Relaxed structures: Im-3m Na(100) on P41212 Ti5Si4(001)

5 cells of Na(100) on 2 of Ti5Si4(001), with [012] along [110]; the film is strained by +1.0% and +1.0% in the plane and −0.7% along its normal. The learned potential PET-MAD placed the film on the substrate, for up to three pairs of terminations. DFT then relaxed up to 6 Å on each side of the interface, with the rest of the substrate held and the rest of the film rigid, and the same atoms of each slab alone.

The interface (Na30Si32Ti40), relaxed in r2SCAN+rVV10:
102
Lattice="6.6787 6.6787 0 -6.6787 6.6787 0 0 0 38.4" pbc="T T F"
Ti 2.132 4.404 7.663
Ti 2.132 11.082 7.663
Si -0.348 4.856 8.121
Si -0.348 11.535 8.121
Ti -2.399 6.627 8.238
Ti 4.28 6.627 8.238
Si -4.144 8.606 8.44
Si 2.535 8.606 8.44
Ti -2.258 3.427 8.992
Ti -2.258 10.106 8.992
Ti -5.616 6.709 9.094
Ti 1.062 6.709 9.094
Si -0.939 1.372 9.71
Si -0.939 8.051 9.71
Si -3.679 5.273 9.845
Si 3 5.273 9.845
Ti 1.043 3.377 10.105
Ti 1.043 10.056 10.105
Ti -1.138 5.537 10.565
Ti -1.138 12.216 10.565
Ti -3.3 7.701 10.992
Ti 3.379 7.701 10.992
Si -1.327 3.057 11.343
Si -1.327 9.735 11.343
Si -5.309 5.729 11.519
Si 1.37 5.729 11.519
Ti -0.024 0.992 12.07
Ti -0.024 7.671 12.07
Ti -3.312 4.324 12.162
Ti 3.367 4.324 12.162
Si 1.964 2.391 12.665
Si 1.964 9.07 12.665
Si -2 6.374 12.842
Si 4.679 6.374 12.842
Ti -0.017 4.372 13.22
Ti -0.017 11.051 13.22
Ti -2.196 2.196 13.61
Ti -2.196 8.875 13.61
Ti -4.367 6.701 14.003
Ti 2.323 6.706 14.021
Si 0.32 2.004 14.375
Si 0.33 8.674 14.378
Si -2.388 4.724 14.568
Si 4.297 4.722 14.568
Ti 2.354 3.322 15.089
Ti -0.98 6.697 15.148
Ti 2.353 10.001 15.094
Ti 5.691 6.704 15.154
Si 0.974 5.329 15.727
Si 0.971 12.007 15.725
Si -3.059 7.998 15.856
Si 3.616 8.011 15.892
Ti -0.985 3.307 16.217
Ti -0.97 9.981 16.201
Ti 1.136 1.168 16.655
Ti 1.145 7.837 16.683
Ti 3.344 5.635 17.126
Ti -3.372 5.674 17.122
Si 1.403 3.731 17.417
Si 1.411 10.411 17.431
Si -1.401 7.61 17.485
Si 5.267 7.61 17.508
Ti 0.004 5.679 18.135
Ti 0.021 12.382 18.119
Ti -3.395 9.006 18.151
Ti 3.261 8.984 18.264
Si -1.885 4.211 18.788
Si -1.788 10.806 18.757
Ti -0.053 2.405 18.936
Ti 0.05 8.973 18.955
Si 1.857 7.055 19.15
Si -4.897 7.225 19.14
Na -2.242 6.968 20.247
Na 4.6 6.672 20.333
Na 2.404 4.186 20.366
Na 2.028 11.294 20.368
Na -2.013 3.164 21.619
Na 0.169 5.551 21.632
Na 1.846 8.257 21.884
Na -1.2 10.216 21.89
Na 0.835 1.009 22.001
Na -2.727 6.704 23.408
Na 2.684 3.129 24.277
Na 4.263 6.583 24.254
Na 1.403 11.363 24.342
Na -1.063 3.742 24.739
Na 0.209 7.767 24.785
Na 0.192 1.125 26.622
Na 1.528 5.133 26.622
Na -2.479 6.468 26.622
Na 2.864 9.14 26.622
Na -1.143 10.476 26.622
Na -1.155 3.782 28.689
Na 4.188 6.454 28.689
Na 0.18 7.789 28.689
Na -3.827 9.125 28.689
Na 1.516 11.796 28.689
Na 0.181 1.115 30.763
Na 1.516 5.122 30.763
Na -2.491 6.458 30.763
Na 2.852 9.129 30.763
Na -1.155 10.465 30.763

The strained slab of Im-3m Na(100) alone (Na30), relaxed in r2SCAN+rVV10:
30
Lattice="6.6787 6.6787 0 -6.6787 6.6787 0 0 0 24" pbc="T T F"
Na -1.129 3.762 6.816
Na 4.213 6.434 6.816
Na 0.206 7.769 6.816
Na -3.801 9.105 6.816
Na 1.542 11.777 6.816
Na 0.2 1.091 8.944
Na 1.535 5.098 8.944
Na -2.472 6.434 8.944
Na 2.871 9.105 8.944
Na -1.136 10.441 8.944
Na -1.136 3.76 10.982
Na 4.207 6.432 10.982
Na 0.2 7.768 10.982
Na -3.808 9.103 10.982
Na 1.536 11.775 10.982
Na 0.201 1.09 13.044
Na 1.536 5.097 13.044
Na -2.471 6.433 13.044
Na 2.872 9.104 13.044
Na -1.135 10.44 13.044
Na -1.147 3.746 15.11
Na 4.196 6.418 15.11
Na 0.188 7.754 15.11
Na -3.819 9.089 15.11
Na 1.524 11.761 15.11
Na 0.189 1.079 17.184
Na 1.524 5.086 17.184
Na -2.483 6.422 17.184
Na 2.86 9.093 17.184
Na -1.147 10.429 17.184

The interface (Na30Si32Ti40), relaxed in r2SCAN+rVV10:
102
Lattice="6.6787 6.6787 0 -6.6787 6.6787 0 0 0 36" pbc="T T F"
Si -1.523 2.876 6.513
Si -1.523 9.555 6.513
Ti -3.345 7.693 6.601
Ti 3.333 7.693 6.601
Si -5.164 5.889 6.892
Si 1.514 5.889 6.892
Ti -0.052 1.047 7.355
Ti -3.32 4.354 7.419
Ti 3.359 4.354 7.419
Ti -0.052 7.725 7.355
Si 1.943 2.44 8.069
Si -1.94 6.331 8.139
Si 4.739 6.331 8.139
Si 1.943 9.119 8.069
Ti -0.025 4.37 8.411
Ti -0.026 11.049 8.411
Ti -2.202 8.864 8.928
Ti 4.477 8.864 8.928
Ti -4.337 6.73 9.368
Ti 2.342 6.73 9.368
Si 0.281 2.024 9.693
Si 0.281 8.703 9.693
Si -2.374 4.701 9.83
Si 4.305 4.701 9.83
Ti 2.358 3.323 10.426
Ti 2.358 10.002 10.426
Ti -0.988 6.707 10.477
Ti 5.69 6.707 10.477
Si 0.943 5.302 11.003
Si 0.943 11.981 11.003
Si -3.032 8.018 11.196
Si 3.647 8.018 11.196
Ti -1.033 3.322 11.561
Ti -1.033 10.001 11.561
Ti 1.143 1.143 11.951
Ti 1.143 7.822 11.951
Ti -3.357 5.646 12.34
Ti 3.322 5.646 12.34
Si 1.345 3.659 12.724
Si 1.339 10.333 12.729
Si -1.374 7.632 12.899
Si 5.304 7.633 12.895
Ti 0.02 5.688 13.411
Ti 0.023 12.365 13.41
Ti -3.366 9.018 13.507
Ti 3.307 9.017 13.511
Si -1.981 4.295 14.039
Si -1.978 10.97 14.035
Si -4.664 6.961 14.222
Si 2.002 6.965 14.235
Ti 0.029 2.342 14.554
Ti 0.013 9.014 14.582
Ti 2.197 4.482 15.011
Ti 2.193 11.158 15.015
Ti 4.392 6.657 15.439
Ti -2.301 6.64 15.485
Si -0.367 4.752 15.707
Si -0.369 11.426 15.708
Si -4.308 8.646 15.864
Si 2.35 8.656 15.875
Ti -2.278 3.297 16.444
Ti -2.268 9.961 16.446
Ti -5.595 6.549 16.566
Ti 1.069 6.562 16.604
Si -0.8 1.427 17.054
Ti 0.934 3.451 17.334
Si -0.855 8.057 17.251
Si 3.065 5.192 17.434
Ti 0.856 10.09 17.361
Si -3.689 5.113 17.5
Ti -1.205 5.539 17.937
Ti 5.51 5.693 17.901
Na -3.553 7.739 18.726
Na 3.227 8.074 18.742
Na -1.88 10.113 19.662
Na -0.073 1.623 19.887
Na 1.578 5.034 19.964
Na 1.391 11.72 20.316
Na 0.01 7.802 20.468
Na -1.827 4.133 20.877
Na 4.253 6.304 21.604
Na -4.121 9.138 21.967
Na 2.539 9.104 23.155
Na -2.671 6.439 23.317
Na -1.095 10.35 23.348
Na 1.081 5.268 23.453
Na -0.11 1.147 23.557
Na -1.399 3.799 25.441
Na 3.944 6.471 25.441
Na -0.063 7.806 25.441
Na -4.071 9.142 25.441
Na 1.272 11.814 25.441
Na -0.075 1.113 27.508
Na 1.26 5.12 27.508
Na -2.747 6.456 27.508
Na 2.596 9.127 27.508
Na -1.411 10.463 27.508
Na -1.411 3.788 29.581
Na 3.932 6.46 29.581
Na -0.075 7.796 29.581
Na -4.082 9.131 29.581
Na 1.261 11.803 29.581

The interface (Na30Si32Ti40), relaxed in r2SCAN+rVV10:
102
Lattice="6.6787 6.6787 0 -6.6787 6.6787 0 0 0 36" pbc="T T F"
Si -5.188 5.889 6.523
Si 1.491 5.889 6.523
Ti -0.103 0.994 6.832
Ti -0.103 7.673 6.832
Ti -3.391 4.314 6.906
Ti 3.288 4.314 6.906
Si 1.992 2.284 7.416
Si 1.992 8.963 7.416
Si -2.076 6.37 7.503
Si 4.603 6.37 7.503
Ti -0.01 4.422 8.039
Ti -0.01 11.101 8.039
Ti -2.178 2.222 8.311
Ti -2.178 8.901 8.311
Ti -4.351 6.715 8.867
Ti 2.328 6.715 8.867
Si 0.287 2.022 9.103
Si 0.287 8.701 9.103
Si -2.38 4.702 9.246
Si 4.299 4.702 9.246
Ti 2.348 3.311 9.826
Ti 2.348 9.99 9.826
Ti -1.004 6.71 9.886
Ti 5.675 6.71 9.886
Si 0.927 5.298 10.461
Si 0.927 11.976 10.461
Si -3.023 8.033 10.62
Si 3.656 8.033 10.62
Ti -1.04 3.318 10.987
Ti -1.04 9.996 10.987
Ti 1.143 1.149 11.387
Ti 1.143 7.827 11.387
Ti -3.357 5.646 11.77
Ti 3.322 5.646 11.77
Si 1.33 3.642 12.148
Si 1.33 10.321 12.148
Si -1.374 7.63 12.319
Si 5.304 7.63 12.319
Ti 0.019 5.688 12.856
Ti -3.367 9.019 12.928
Ti 3.315 9.019 12.929
Ti 0.014 12.362 12.873
Si -1.98 4.292 13.455
Si -1.98 10.969 13.483
Si -4.668 6.961 13.644
Si 2.021 6.959 13.633
Ti 0.025 2.303 14.036
Ti 0.03 8.991 14.03
Ti 2.18 4.463 14.451
Ti 2.179 11.141 14.456
Ti -2.293 6.681 14.798
Ti 4.384 6.681 14.821
Si -0.356 4.73 15.154
Si -0.355 11.405 15.196
Si -4.261 8.612 15.338
Si 2.429 8.6 15.335
Ti -2.306 3.327 15.862
Ti 1.067 6.578 15.942
Ti -2.319 10.011 15.913
Ti -5.612 6.589 15.981
Si -0.838 8.001 16.488
Si -0.858 1.325 16.56
Ti 0.874 3.348 16.805
Si -3.6 5.337 16.769
Si 3.046 5.337 16.805
Ti 0.922 10.001 16.831
Ti -1.167 5.528 17.446
Ti 5.469 5.503 17.499
Ti -3.193 7.742 17.562
Ti 3.479 7.74 17.576
Si -1.456 2.957 18.256
Si -1.309 9.508 18.252
Na 0.519 0.986 19.19
Na 0.779 7.338 19.185
Na 2.883 3.949 19.37
Na -3.357 5.152 19.65
Na 0.491 10.641 20.194
Na -0.098 4.137 20.792
Na 3.559 8.934 20.845
Na -1.858 8.091 20.921
Na 4.625 5.921 21.182
Na -5.041 7.087 22.051
Na 1.441 6.968 23.108
Na 2.899 3.298 23.373
Na -2.331 5.415 23.413
Na 0.294 10.833 23.561
Na -1.093 1.682 23.681
Na 0.253 4.291 25.484
Na 4.261 5.627 25.484
Na -5.09 6.962 25.484
Na -1.082 8.298 25.484
Na 2.925 9.634 25.484
Na -1.097 1.607 27.55
Na 2.91 2.943 27.55
Na -2.433 5.615 27.55
Na 1.574 6.95 27.55
Na 0.238 10.958 27.55
Na 0.242 4.279 29.624
Na 4.25 5.615 29.624
Na -5.101 6.951 29.624
Na -1.093 8.286 29.624
Na 2.914 9.622 29.624
